Relaxed crystal structures

La3Te4 (I-43d), relaxed in PBE:
{"group": "I-43d", "cell": {"a": 9.691}, "sites": [["La", "12a", 0.375, 0, 0.25], ["Te", "16c", 0.0761, 0.0761, 0.0761]]}

La4Pt3 (I-43d), relaxed in PBE:
{"group": "I-43d", "cell": {"a": 9.18}, "sites": [["Pt", "12a", 0.375, 0, 0.25], ["La", "16c", 0.058, 0.058, 0.058]]}

LaOs2 (Fd-3m), no spin, relaxed in PBE:
{"group": "Fd-3m", "origin": 2, "cell": {"a": 7.753}, "sites": [["La", "8a", 0.125, 0.125, 0.125], ["Os", "16d", 0.5, 0.5, 0.5]]}

La4Ru3 (I-43d), no spin, relaxed in PBE:
{"group": "I-43d", "cell": {"a": 8.891}, "sites": [["Ru", "12a", 0.375, 0, 0.25], ["La", "16c", 0.0585, 0.0585, 0.0585]]}

La3Pt4 (I-43d), relaxed in PBE:
{"group": "I-43d", "cell": {"a": 8.838}, "sites": [["La", "12a", 0.375, 0, 0.25], ["Pt", "16c", 0.0852, 0.0852, 0.0852]]}
